Relaxed crystal structures

Na4ZnTeO6 (C2), relaxed in HSE06:
{"group": "C2", "cell": {"a": 5.485, "b": 9.436, "c": 5.686, "beta": 109.49}, "sites": [["Na", "2a", 0, 0, 0], ["Na", "2a", 0, 0.3207, 0], ["Na", "2a", 0, 0.6667, 0], ["Na", "2b", 0, 0.1612, 0.5], ["Zn", "2b", 0, 0.8291, 0.5], ["Te", "2b", 0, 0.4942, 0.5], ["O", "4c", 0.1996, 0.6466, 0.7082], ["O", "4c", 0.2219, 0.4837, 0.2978], ["O", "4c", 0.2314, 0.3537, 0.7095]]}

ZnMoTeO6 (P21212), relaxed in HSE06:
{"group": "P2_12_12", "cell": {"a": 5.022, "b": 5.28, "c": 9.296}, "sites": [["Zn", "2a", 0, 0, 0.0248], ["Te", "2b", 0, 0.5, 0.2343], ["Mo", "2b", 0.5, 0, 0.2995], ["O", "4c", 0.2199, 0.328, 0.1015], ["O", "4c", 0.7609, 0.1792, 0.2016], ["O", "4c", 0.345, 0.2094, 0.4085]]}

Zn2PtO4 (P4122), relaxed in HSE06:
{"group": "P4_122", "cell": {"a": 6.051, "c": 8.513}, "sites": [["Zn", "4a", 0, 0.2317, 0], ["Pt", "4b", 0.5, 0.2467, 0], ["Zn", "4c", 0.2519, 0.2519, 0.375], ["O", "8d", 0.9819, 0.263, 0.2445], ["O", "8d", 0.522, 0.258, 0.2352]]}

ZnPtTeO6 (P312), relaxed in HSE06:
{"group": "P312", "cell": {"a": 5.114, "c": 4.5}, "sites": [["Zn", "1a", 0, 0, 0], ["Pt", "1d", "1/3", "2/3", 0.5], ["Te", "1f", "2/3", "1/3", 0.5], ["O", "6l", 0.3557, 0.0089, 0.2681]]}

ZnPtTeO6 (P321), relaxed in r2SCAN:
{"group": "P321", "cell": {"a": 8.697, "c": 4.563}, "sites": [["Zn", "3e", 0.6384, 0, 0], ["Pt", "3f", 0.3087, 0, 0.5], ["Te", "1a", 0, 0, 0], ["Te", "2d", "1/3", "2/3", 0.5142], ["O", "6g", 0.0948, 0.8799, 0.7677], ["O", "6g", 0.4707, 0.5906, 0.7472], ["O", "6g", 0.2175, 0.7674, 0.2863]]}

ZnPtUO6 (P312), relaxed in HSE06:
{"group": "P312", "cell": {"a": 5.131, "c": 4.578}, "sites": [["U", "1a", 0, 0, 0], ["Zn", "1d", "1/3", "2/3", 0.5], ["Pt", "1f", "2/3", "1/3", 0.5], ["O", "6l", 0.3399, 0.0126, 0.2583]]}

ZnPtUO6 (P312), relaxed in HSE06:
{"group": "P312", "cell": {"a": 5.206, "c": 4.632}, "sites": [["Zn", "1a", 0, 0, 0], ["U", "1d", "1/3", "2/3", 0.5], ["Pt", "1f", "2/3", "1/3", 0.5], ["O", "6l", 0.3437, 0.0083, 0.2628]]}

Ag4ZnTeO6 (P3112), relaxed in HSE06:
{"group": "P3_112", "cell": {"a": 5.614, "c": 18.833}, "sites": [["Te", "3a", 0.1203, 0.8797, "1/3"], ["Zn", "3a", 0.454, 0.546, "1/3"], ["Ag", "3a", 0.7883, 0.2117, "1/3"], ["Ag", "3b", 0.7924, 0.2076, "5/6"], ["Ag", "3b", 0.0927, 0.9073, "5/6"], ["Ag", "3b", 0.4317, 0.5683, "5/6"], ["O", "6c", 0.3876, 0.1871, 0.3897], ["O", "6c", 0.8152, 0.8368, 0.3911], ["O", "6c", 0.1627, 0.6161, 0.3904]]}

ZnThTeO6 (P312), relaxed in r2SCAN:
{"group": "P312", "cell": {"a": 5.23, "c": 5.002}, "sites": [["Th", "1a", 0, 0, 0], ["Zn", "1d", "1/3", "2/3", 0.5], ["Te", "1f", "2/3", "1/3", 0.5], ["O", "6l", 0.3703, 0.0246, 0.2805]]}

ZnThTeO6 (P312), relaxed in HSE06:
{"group": "P312", "cell": {"a": 5.23, "c": 4.982}, "sites": [["Th", "1a", 0, 0, 0], ["Zn", "1d", "1/3", "2/3", 0.5], ["Te", "1f", "2/3", "1/3", 0.5], ["O", "6l", 0.3704, 0.0269, 0.2809]]}

ZnPaSbO6 (P312), relaxed in r2SCAN:
{"group": "P312", "cell": {"a": 5.194, "c": 4.811}, "sites": [["Pa", "1a", 0, 0, 0], ["Zn", "1d", "1/3", "2/3", 0.5], ["Sb", "1f", "2/3", "1/3", 0.5], ["O", "6l", 0.3512, 0.0163, 0.2678]]}

Na4ZnUO6 (P3112), relaxed in r2SCAN:
{"group": "P3_112", "cell": {"a": 5.575, "c": 16.358}, "sites": [["U", "3a", 0.1105, 0.8895, "1/3"], ["Zn", "3a", 0.4451, 0.5549, "1/3"], ["Na", "3a", 0.7779, 0.2221, "1/3"], ["Na", "3b", 0.7667, 0.2333, "5/6"], ["Na", "3b", 0.1249, 0.8751, "5/6"], ["Na", "3b", 0.4488, 0.5512, "5/6"], ["O", "6c", 0.4096, 0.867, 0.4055], ["O", "6c", 0.1342, 0.2104, 0.4052], ["O", "6c", 0.788, 0.5876, 0.4066]]}

ZnThTeO6 (P-31c), relaxed in HSE06:
{"group": "P-31c", "cell": {"a": 5.234, "c": 9.955}, "sites": [["Th", "2b", 0, 0, 0], ["Zn", "2c", "1/3", "2/3", 0.25], ["Te", "2d", "2/3", "1/3", 0.25], ["O", "12i", 0.3709, 0.0275, 0.1403]]}

ZnThTeO6 (Pna21), relaxed in HSE06:
{"group": "Pna2_1", "cell": {"a": 11.139, "b": 5.286, "c": 7.676}, "sites": [["Th", "4a", 0.4508, 0.0385, 0.25], ["Te", "4a", 0.3616, 0.5495, 0.5105], ["Zn", "4a", 0.3488, 0.5462, -0.0118], ["O", "4a", 0.2966, 0.8606, 0.4322], ["O", "4a", 0.2899, 0.9042, 0.0622], ["O", "4a", 0.5164, 0.7294, 0.4667], ["O", "4a", 0.5395, 0.7475, 0.0496], ["O", "4a", 0.6165, 0.3225, 0.2395], ["O", "4a", 0.3605, 0.4319, 0.2746]]}
